Relaxed structures: P63mc GaN(10-10) on R-3m RbTbSe2(10-11)

4 cells of GaN(10-10) on 2 of RbTbSe2(10-11), with [2-423] along [01-1-1]; the film is strained by +4.1% and −1.9% in the plane and −0.9% along its normal. The learned potential PET-MAD placed the film on the substrate, for up to three pairs of terminations. DFT then relaxed up to 6 Å on each side of the interface, with the rest of the substrate held and the rest of the film rigid, and the same atoms of each slab alone.

The interface (56 Ga, 56 N, 10 Rb, 20 Se and 10 Tb atoms), relaxed in r2SCAN+rVV10:
152
Lattice="-2.1075 7.993 0 -8.4301 0 0 0 0 50.4" pbc="T T F"
Rb -4.243 5.52 6.941
Se -6.294 7.92 7.92
Se -2.131 7.859 7.953
Tb -6.337 1.257 9.093
Tb -2.092 1.308 9.135
Se -4.232 3.196 9.833
Se -8.415 3.134 9.89
Rb -6.376 5.718 10.579
Rb -2.053 5.699 10.6
Se -6.311 0.283 11.677
Se -2.118 0.277 11.687
Tb -4.216 2.094 12.543
Tb -8.428 2.074 12.553
Se -6.323 3.783 13.506
Se -2.107 3.783 13.506
Rb -8.43 6.326 14.346
Rb -4.215 6.326 14.346
Se -8.43 0.876 15.185
Se -4.215 0.876 15.185
Tb -6.323 2.607 16.15
Tb -2.107 2.607 16.15
Se -8.43 4.339 17.114
Se -4.215 4.339 17.114
Rb -6.323 6.882 17.954
Rb -2.107 6.882 17.954
Se -6.323 1.431 18.793
Se -2.107 1.431 18.793
Tb -4.212 3.126 19.834
Tb -8.438 3.201 19.758
Se -6.348 4.731 20.79
Se -2.02 4.837 20.891
Rb -4.354 7.192 21.173
Rb -8.789 7.633 21.428
Se -4.343 1.686 22.173
Se -8.508 2.149 22.974
Tb -5.999 3.318 23.562
Se -7.234 6.199 23.824
Tb -9.499 4.569 23.894
Rb -2.396 0.103 24.136
Se -3.819 4.906 24.135
N -6.174 3.067 26.076
N -8.96 4.94 26.194
Ga -7.675 6.432 26.181
Ga -4.942 4.556 26.298
N -3.533 1.062 26.409
N -3.045 7.066 26.453
Ga -8.208 0.46 26.567
Ga -2.431 2.492 26.654
Ga -5.258 1.592 27.033
Ga -7.835 3.578 27.037
N -6.423 0.011 27.067
N -5.963 6.011 27.119
N -0.627 2.065 27.154
Ga -2.105 5.556 27.155
Ga -4.754 7.542 27.208
N -3.315 4.048 27.254
N -4.928 2.021 28.982
N -7.522 4.013 28.956
Ga -6.318 5.534 28.981
N -1.701 6.019 29.027
Ga -8.912 7.523 28.987
N -2.26 0.028 29.068
Ga -1.038 1.532 29.057
Ga -3.72 3.537 29.07
Ga -3.956 0.561 29.878
N -7.772 1.012 29.854
Ga -6.579 2.553 29.868
N -1.989 3.022 29.874
Ga -9.192 4.542 29.869
N -4.636 5.037 29.879
Ga -3.396 6.541 29.886
N -7.251 7.013 29.86
Ga -8.156 0.544 31.716
N -3.574 1.02 31.733
Ga -2.36 2.543 31.716
N -6.208 3.019 31.733
Ga -4.995 4.541 31.716
N -8.843 5.017 31.733
Ga -7.629 6.539 31.716
N -3.047 7.015 31.733
N -6.472 0.021 32.595
Ga -5.258 1.544 32.611
N -0.676 2.02 32.595
Ga -7.893 3.542 32.611
N -3.31 4.018 32.595
Ga -2.097 5.54 32.611
N -5.945 6.016 32.595
Ga -4.731 7.538 32.611
Ga -1.043 1.544 34.448
Ga -3.678 3.542 34.448
Ga -6.312 5.54 34.448
Ga -8.946 7.538 34.448
N -2.257 0.021 34.465
N -4.891 2.02 34.465
N -7.526 4.018 34.465
N -1.73 6.016 34.465
Ga -3.941 0.544 35.343
N -7.789 1.02 35.326
Ga -6.575 2.543 35.343
N -1.993 3.019 35.326
Ga -9.21 4.541 35.343
N -4.628 5.017 35.326
Ga -3.414 6.539 35.343
N -7.262 7.015 35.326
Ga -8.156 0.544 37.179
N -3.574 1.02 37.196
Ga -2.36 2.543 37.179
N -6.208 3.019 37.196
Ga -4.995 4.541 37.179
N -8.843 5.017 37.196
Ga -7.629 6.539 37.179
N -3.047 7.015 37.196
N -6.472 0.021 38.058
Ga -5.258 1.544 38.074
N -0.676 2.02 38.058
Ga -7.893 3.542 38.074
N -3.31 4.018 38.058
Ga -2.097 5.54 38.074
N -5.945 6.016 38.058
Ga -4.731 7.538 38.074
N -2.249 0.027 39.928
Ga -1.031 1.555 39.921
N -4.883 2.025 39.928
Ga -3.665 3.553 39.921
N -7.518 4.024 39.928
Ga -6.3 5.552 39.921
N -1.722 6.022 39.928
Ga -8.934 7.55 39.921
Ga -3.947 0.533 40.751
N -7.789 1.016 40.783
Ga -6.581 2.531 40.751
N -1.993 3.014 40.783
Ga -9.216 4.529 40.751
N -4.628 5.012 40.783
Ga -3.42 6.527 40.751
N -7.262 7.01 40.783
Ga -8.137 0.56 42.715
N -3.555 1.042 42.661
Ga -2.341 2.558 42.715
N -6.19 3.04 42.661
Ga -4.976 4.556 42.715
N -8.824 5.038 42.661
Ga -7.61 6.554 42.715
N -3.029 7.037 42.661
Ga -5.34 1.429 43.24
Ga -7.975 3.427 43.24
Ga -2.179 5.425 43.24
Ga -4.813 7.423 43.24
N -6.465 0.023 43.47
N -0.669 2.021 43.47
N -3.304 4.019 43.47
N -5.938 6.017 43.47

The slab of R-3m RbTbSe2(10-11) alone (10 Rb, 20 Se and 10 Tb atoms), relaxed in r2SCAN+rVV10:
40
Lattice="-2.1075 7.993 0 -8.4301 0 0 0 0 32" pbc="T T F"
Rb -4.243 5.52 6.776
Se -6.294 7.92 7.756
Se -2.131 7.859 7.789
Tb -6.337 1.257 8.929
Tb -2.092 1.308 8.971
Se -8.415 3.134 9.726
Se -4.232 3.196 9.668
Rb -6.376 5.718 10.415
Rb -2.053 5.699 10.435
Se -6.311 0.283 11.513
Se -2.118 0.277 11.523
Tb -8.428 2.074 12.388
Tb -4.216 2.094 12.379
Se -6.323 3.783 13.342
Se -2.107 3.783 13.342
Rb -8.43 6.326 14.182
Rb -4.215 6.326 14.182
Se -8.43 0.876 15.021
Se -4.215 0.876 15.021
Tb -6.323 2.607 15.986
Tb -2.107 2.607 15.986
Se -8.43 4.339 16.95
Se -4.215 4.339 16.95
Rb -6.323 6.882 17.789
Rb -2.107 6.882 17.789
Se -6.323 1.431 18.629
Se -2.107 1.431 18.629
Tb -8.429 3.144 19.581
Tb -4.213 3.126 19.584
Se -6.311 4.949 20.454
Se -2.119 4.942 20.461
Rb -8.482 7.505 21.533
Rb -4.162 7.49 21.549
Se -4.201 2.01 22.309
Se -8.446 2.073 22.251
Tb -6.335 3.903 22.998
Tb -2.094 3.948 23.03
Se -8.407 5.348 24.184
Se -4.237 5.298 24.214
Rb -6.302 7.686 25.213

The strained slab of P63mc GaN(10-10) alone (56 Ga and 56 N atoms), relaxed in r2SCAN+rVV10:
112
Lattice="-2.1075 7.993 0 -8.4301 0 0 0 0 30.24" pbc="T T F"
N -3.559 1.028 6.56
N -6.194 3.027 6.559
N -8.828 5.025 6.559
N -3.032 7.023 6.559
Ga -8.234 0.44 6.766
Ga -2.438 2.439 6.766
Ga -5.073 4.437 6.766
Ga -7.707 6.435 6.766
Ga -5.231 1.565 7.3
Ga -7.866 3.563 7.3
Ga -2.07 5.561 7.3
Ga -4.705 7.56 7.3
N -6.45 0.051 7.356
N -0.654 2.049 7.356
N -3.288 4.048 7.356
N -5.923 6.046 7.356
N -2.248 0.022 9.24
N -4.883 2.02 9.24
N -7.517 4.019 9.24
N -1.722 6.016 9.24
Ga -1.044 1.535 9.26
Ga -3.679 3.533 9.26
Ga -6.313 5.532 9.26
Ga -8.948 7.53 9.26
Ga -3.922 0.558 10.094
N -7.776 1.031 10.088
Ga -6.557 2.557 10.094
N -1.981 3.029 10.087
Ga -9.191 4.555 10.094
N -4.615 5.027 10.088
Ga -3.396 6.553 10.094
N -7.249 7.026 10.087
Ga -8.148 0.548 11.942
Ga -2.352 2.546 11.942
Ga -4.987 4.545 11.942
Ga -7.621 6.543 11.942
N -3.566 1.024 11.958
N -6.2 3.022 11.958
N -8.835 5.021 11.958
N -3.039 7.019 11.958
N -6.464 0.025 12.82
Ga -5.25 1.547 12.836
N -0.668 2.023 12.82
Ga -7.885 3.546 12.836
N -3.302 4.022 12.82
Ga -2.089 5.544 12.836
N -5.937 6.02 12.82
Ga -4.723 7.542 12.836
N -2.249 0.025 14.69
Ga -1.035 1.547 14.673
N -4.883 2.023 14.69
Ga -3.67 3.546 14.673
N -7.518 4.022 14.69
Ga -6.304 5.544 14.673
N -1.722 6.02 14.69
Ga -8.938 7.542 14.673
Ga -3.933 0.548 15.568
N -7.781 1.024 15.552
Ga -6.567 2.546 15.568
N -1.985 3.022 15.552
Ga -9.202 4.545 15.568
N -4.62 5.021 15.552
Ga -3.406 6.543 15.568
N -7.254 7.019 15.552
Ga -8.148 0.548 17.404
N -3.566 1.024 17.421
Ga -2.352 2.546 17.404
N -6.2 3.022 17.421
Ga -4.987 4.545 17.404
N -8.835 5.021 17.421
Ga -7.621 6.543 17.404
N -3.039 7.019 17.421
N -6.464 0.025 18.283
Ga -5.25 1.547 18.299
N -0.668 2.023 18.283
Ga -7.885 3.546 18.299
N -3.302 4.022 18.283
Ga -2.089 5.544 18.299
N -5.937 6.02 18.283
Ga -4.723 7.542 18.299
Ga -1.023 1.559 20.146
Ga -3.657 3.557 20.146
Ga -6.292 5.555 20.146
Ga -8.926 7.554 20.146
N -2.241 0.031 20.153
N -4.875 2.029 20.153
N -7.51 4.027 20.153
N -1.714 6.026 20.153
Ga -3.939 0.536 20.976
N -7.781 1.019 21.008
Ga -6.573 2.535 20.976
N -1.985 3.018 21.008
Ga -9.208 4.533 20.976
N -4.62 5.016 21.008
Ga -3.412 6.531 20.976
N -7.254 7.014 21.008
Ga -8.129 0.564 22.94
N -3.547 1.046 22.887
Ga -2.333 2.562 22.94
N -6.182 3.044 22.887
Ga -4.968 4.56 22.94
N -8.816 5.042 22.887
Ga -7.602 6.558 22.94
N -3.021 7.04 22.887
Ga -5.332 1.432 23.465
Ga -7.967 3.431 23.465
Ga -2.171 5.429 23.465
Ga -4.805 7.427 23.465
N -6.457 0.026 23.696
N -0.661 2.025 23.696
N -3.295 4.023 23.696
N -5.93 6.021 23.696
